Relaxed structures from a DFT study of Rh(CH2CHCH2) adsorbed on Al/Rh-terminated RhAl(110)

They can include metastable forms and reference structures, such as a clean host or a free molecule. Learned potentials proposed many of the starting structures, and made any amorphous part.

A slab (Al32C3H5Rh33), relaxed in rev-vdW-DF2 with the first 32 atoms held:
73
Lattice="10.3569 0 0 -3.4523 9.7646 0 0 0 25" pbc="T T F"
Rh 0.863 1.221 6
Al 3.452 1.221 6
Rh 6.042 1.221 6
Al 8.631 1.221 6
Al 0 3.662 6
Rh 2.589 3.662 6
Al 5.178 3.662 6
Rh 7.768 3.662 6
Rh -0.863 6.103 6
Al 1.726 6.103 6
Rh 4.315 6.103 6
Al 6.905 6.103 6
Al -1.726 8.544 6
Rh 0.863 8.544 6
Al 3.452 8.544 6
Rh 6.042 8.544 6
Al 0 0 8.114
Rh 2.589 0 8.114
Al 5.178 0 8.114
Rh 7.768 0 8.114
Rh -0.863 2.441 8.114
Al 1.726 2.441 8.114
Rh 4.315 2.441 8.114
Al 6.905 2.441 8.114
Al -1.726 4.882 8.114
Rh 0.863 4.882 8.114
Al 3.452 4.882 8.114
Rh 6.042 4.882 8.114
Rh -2.589 7.324 8.114
Al 0 7.324 8.114
Rh 2.589 7.324 8.114
Al 5.179 7.324 8.114
Rh 0.89 1.2 10.209
Rh 6.042 1.225 10.185
Al 8.63 1.226 10.236
Al -0.007 3.659 10.231
Rh 2.589 3.662 10.178
Al 5.179 3.675 10.235
Rh 7.76 3.667 10.176
Rh -0.865 6.102 10.188
Rh 4.311 6.107 10.178
Al 6.893 6.097 10.233
Rh 6.042 8.545 10.179
Rh 0.829 8.569 10.219
Al 3.451 1.222 10.283
Al 1.726 6.107 10.251
Al -1.727 8.542 10.282
Al 3.45 8.54 10.262
Rh -0.86 2.441 12.229
Rh 4.32 2.507 12.244
Rh 0.856 4.843 12.242
Rh 7.711 7.289 12.24
Rh 7.806 0.021 12.252
Rh 6.036 4.888 12.25
Rh 2.583 7.317 12.267
Al 10.348 0.003 12.388
Al 5.269 0.137 12.376
Al 1.72 2.45 12.377
Al 8.606 4.849 12.45
Al 3.45 4.919 12.441
Al -0.082 7.197 12.403
Rh -0.888 9.764 12.434
Al 6.931 2.478 12.453
Al 5.143 7.319 12.452
Rh 1.001 8.508 14.075
C 1.898 0.339 14.506
H 0.808 0.27 14.662
H 2.234 1.342 14.81
C -0.83 9.038 15.206
H -1.372 8.094 15.335
C 0.341 9.261 15.956
H 4.176 0.514 16.079
H 0.644 8.541 16.723

A slab (Al32C3H5Rh33), relaxed in rev-vdW-DF2 with the first 32 atoms held:
73
Lattice="10.3569 0 0 -3.4523 9.7646 0 0 0 25" pbc="T T F"
Rh 0.863 1.221 6
Al 3.452 1.221 6
Rh 6.042 1.221 6
Al 8.631 1.221 6
Al 0 3.662 6
Rh 2.589 3.662 6
Al 5.178 3.662 6
Rh 7.768 3.662 6
Rh -0.863 6.103 6
Al 1.726 6.103 6
Rh 4.315 6.103 6
Al 6.905 6.103 6
Al -1.726 8.544 6
Rh 0.863 8.544 6
Al 3.452 8.544 6
Rh 6.042 8.544 6
Al 0 0 8.114
Rh 2.589 0 8.114
Al 5.178 0 8.114
Rh 7.768 0 8.114
Rh -0.863 2.441 8.114
Al 1.726 2.441 8.114
Rh 4.315 2.441 8.114
Al 6.905 2.441 8.114
Al -1.726 4.882 8.114
Rh 0.863 4.882 8.114
Al 3.452 4.882 8.114
Rh 6.042 4.882 8.114
Rh -2.589 7.324 8.114
Al 0 7.324 8.114
Rh 2.589 7.324 8.114
Al 5.179 7.324 8.114
Rh 0.857 1.223 10.182
Al 3.453 1.232 10.235
Rh 6.045 1.218 10.182
Rh 2.583 3.666 10.18
Al 5.167 3.656 10.234
Rh 7.763 3.661 10.188
Rh -0.867 6.105 10.195
Rh 4.311 6.108 10.182
Rh 0.862 8.547 10.189
Rh 6.051 8.537 10.201
Al 8.632 1.223 10.25
Al 0.002 3.666 10.26
Al 1.722 6.1 10.26
Al 6.906 6.104 10.257
Al -1.727 8.541 10.258
Al 3.45 8.541 10.251
Rh 2.583 0.054 12.236
Rh 4.31 2.444 12.248
Rh 5.986 4.869 12.234
Rh 7.764 0.002 12.253
Rh 9.491 2.437 12.264
Rh 0.877 4.874 12.287
Rh 2.592 7.327 12.265
Rh 7.74 7.342 12.285
Al -0.004 0.017 12.423
Al 5.183 0.022 12.437
Al 6.884 2.428 12.437
Al 8.539 4.831 12.404
Al 5.16 7.321 12.422
Al 0.016 7.423 12.413
Al 1.726 2.475 12.458
Al 3.42 4.87 12.459
Rh -0.558 5.87 14.209
H 7.242 6.056 15.1
H -1.642 8.182 15.126
C 8.105 5.555 15.547
C -0.875 7.544 15.574
H 7.936 4.518 15.847
H 0.032 8.062 15.895
C -1.225 6.307 16.172
H -0.581 5.851 16.93

A slab (Al32C3H5Rh33), relaxed in rev-vdW-DF2 with the first 32 atoms held:
73
Lattice="10.3569 0 0 -3.4523 9.7646 0 0 0 25" pbc="T T F"
Rh 0.863 1.221 6
Al 3.452 1.221 6
Rh 6.042 1.221 6
Al 8.631 1.221 6
Al 0 3.662 6
Rh 2.589 3.662 6
Al 5.178 3.662 6
Rh 7.768 3.662 6
Rh -0.863 6.103 6
Al 1.726 6.103 6
Rh 4.315 6.103 6
Al 6.905 6.103 6
Al -1.726 8.544 6
Rh 0.863 8.544 6
Al 3.452 8.544 6
Rh 6.042 8.544 6
Al 0 0 8.114
Rh 2.589 0 8.114
Al 5.178 0 8.114
Rh 7.768 0 8.114
Rh -0.863 2.441 8.114
Al 1.726 2.441 8.114
Rh 4.315 2.441 8.114
Al 6.905 2.441 8.114
Al -1.726 4.882 8.114
Rh 0.863 4.882 8.114
Al 3.452 4.882 8.114
Rh 6.042 4.882 8.114
Rh -2.589 7.324 8.114
Al 0 7.324 8.114
Rh 2.589 7.324 8.114
Al 5.179 7.324 8.114
Rh 0.862 1.219 10.188
Rh 6.042 1.22 10.179
Al 8.628 1.219 10.239
Rh 2.59 3.662 10.204
Rh 7.767 3.662 10.182
Rh -0.864 6.104 10.178
Rh 4.315 6.102 10.193
Al 6.909 6.106 10.237
Al -1.727 8.54 10.239
Rh 0.864 8.543 10.182
Al 3.454 8.548 10.237
Rh 6.041 8.544 10.182
Al 3.464 1.225 10.27
Al 0.001 3.674 10.271
Al 5.177 3.652 10.264
Al 1.717 6.097 10.265
Rh 7.762 0.003 12.247
Rh 6.084 4.897 12.246
Rh -2.584 7.319 12.247
Rh 2.59 7.365 12.246
Rh -0.861 9.719 12.25
Rh 4.326 2.442 12.289
Rh 9.453 2.428 12.251
Rh 0.862 4.891 12.29
Al 5.178 0.029 12.419
Al 1.632 2.304 12.408
Al 6.882 2.431 12.42
Al -1.696 4.892 12.422
Al 3.538 5 12.432
Al -0.002 7.296 12.422
Al 5.197 7.349 12.434
Al 6.884 9.735 12.441
Rh 2.56 3.635 14.095
H 4.512 4.121 15.818
C 3.836 3.263 15.857
C 1.775 4.619 15.901
H 2.294 5.581 15.87
H 4.312 2.292 15.988
H 0.699 4.667 16.065
C 2.48 3.433 16.226
H 1.907 2.551 16.531

A slab (Al32C3H5Rh33), relaxed in rev-vdW-DF2 with the first 32 atoms held:
73
Lattice="10.3569 0 0 -3.4523 9.7646 0 0 0 25" pbc="T T F"
Rh 0.863 1.221 6
Al 3.452 1.221 6
Rh 6.042 1.221 6
Al 8.631 1.221 6
Al 0 3.662 6
Rh 2.589 3.662 6
Al 5.178 3.662 6
Rh 7.768 3.662 6
Rh -0.863 6.103 6
Al 1.726 6.103 6
Rh 4.315 6.103 6
Al 6.905 6.103 6
Al -1.726 8.544 6
Rh 0.863 8.544 6
Al 3.452 8.544 6
Rh 6.042 8.544 6
Al 0 0 8.114
Rh 2.589 0 8.114
Al 5.178 0 8.114
Rh 7.768 0 8.114
Rh -0.863 2.441 8.114
Al 1.726 2.441 8.114
Rh 4.315 2.441 8.114
Al 6.905 2.441 8.114
Al -1.726 4.882 8.114
Rh 0.863 4.882 8.114
Al 3.452 4.882 8.114
Rh 6.042 4.882 8.114
Rh -2.589 7.324 8.114
Al 0 7.324 8.114
Rh 2.589 7.324 8.114
Al 5.179 7.324 8.114
Rh 0.863 1.221 10.182
Al 3.451 1.216 10.237
Rh 6.041 1.221 10.182
Al 8.631 1.224 10.239
Al -0.004 3.659 10.237
Rh 2.59 3.662 10.193
Rh 7.768 3.661 10.179
Rh -0.863 6.103 10.182
Rh 4.315 6.103 10.204
Al -1.723 8.546 10.239
Rh 0.862 8.544 10.179
Rh 6.042 8.545 10.188
Al 5.187 3.667 10.264
Al 1.728 6.113 10.264
Al 6.904 6.091 10.271
Al 3.441 8.539 10.271
Rh 4.315 2.398 12.245
Rh 9.489 2.446 12.247
Rh 0.822 4.868 12.246
Rh -0.857 9.761 12.247
Rh 7.766 0.044 12.251
Rh 6.043 4.873 12.29
Rh -2.547 7.337 12.251
Rh 2.58 7.322 12.29
Al 0.02 0.029 12.441
Al 1.708 2.415 12.434
Al 6.906 2.466 12.421
Al 3.368 4.763 12.432
Al 8.602 4.873 12.421
Al 0.024 7.334 12.421
Al 5.274 7.459 12.408
Al 1.727 9.734 12.421
Rh 4.336 6.133 14.096
H 4.548 4.135 15.824
H 2.384 5.675 15.829
C 5.102 5.077 15.873
C 3.092 6.506 15.877
H 6.177 4.986 16.026
H 2.653 7.492 16.032
C 4.445 6.28 16.229
H 5.052 7.134 16.547

A slab (Al32C3H5Rh33), relaxed in rev-vdW-DF2 with the first 32 atoms held:
73
Lattice="10.3569 0 0 -3.4523 9.7646 0 0 0 25" pbc="T T F"
Rh 0.863 1.221 6
Al 3.452 1.221 6
Rh 6.042 1.221 6
Al 8.631 1.221 6
Al 0 3.662 6
Rh 2.589 3.662 6
Al 5.178 3.662 6
Rh 7.768 3.662 6
Rh -0.863 6.103 6
Al 1.726 6.103 6
Rh 4.315 6.103 6
Al 6.905 6.103 6
Al -1.726 8.544 6
Rh 0.863 8.544 6
Al 3.452 8.544 6
Rh 6.042 8.544 6
Al 0 0 8.114
Rh 2.589 0 8.114
Al 5.178 0 8.114
Rh 7.768 0 8.114
Rh -0.863 2.441 8.114
Al 1.726 2.441 8.114
Rh 4.315 2.441 8.114
Al 6.905 2.441 8.114
Al -1.726 4.882 8.114
Rh 0.863 4.882 8.114
Al 3.452 4.882 8.114
Rh 6.042 4.882 8.114
Rh -2.589 7.324 8.114
Al 0 7.324 8.114
Rh 2.589 7.324 8.114
Al 5.179 7.324 8.114
Rh 0.856 1.23 10.193
Al 3.448 1.22 10.231
Rh 6.053 1.2 10.183
Rh 2.588 3.667 10.179
Rh 7.771 3.653 10.202
Rh -0.857 6.1 10.189
Al 1.733 6.108 10.238
Rh 4.32 6.101 10.186
Al -1.726 8.545 10.237
Rh 0.867 8.543 10.184
Rh 6.017 8.553 10.188
Al 8.639 1.22 10.285
Al 0 3.662 10.266
Al 5.181 3.668 10.253
Al 6.905 6.101 10.257
Al 3.455 8.537 10.264
Rh 2.6 0.001 12.245
Rh 4.278 2.419 12.228
Rh -2.576 7.351 12.243
Al 6.799 2.323 12.347
Rh -0.822 2.44 12.294
Rh 0.915 4.902 12.251
Rh 6.057 4.89 12.271
Rh 2.599 7.32 12.255
Al 1.723 2.442 12.425
Al 3.491 4.884 12.42
Al -1.629 4.985 12.434
Al 0.019 7.348 12.439
Al 5.198 7.298 12.426
Al 1.727 9.742 12.417
Rh 4.364 9.743 12.39
Al -3.419 9.754 12.388
Rh 7.701 3.57 14.079
C 7.699 0.42 14.571
H 6.663 0.43 14.938
H 9.533 1.57 14.864
H 4.742 9.272 14.937
C 8.446 1.621 15.008
C 7.988 2.588 15.928
H 6.996 2.483 16.385
H 8.718 3.175 16.494
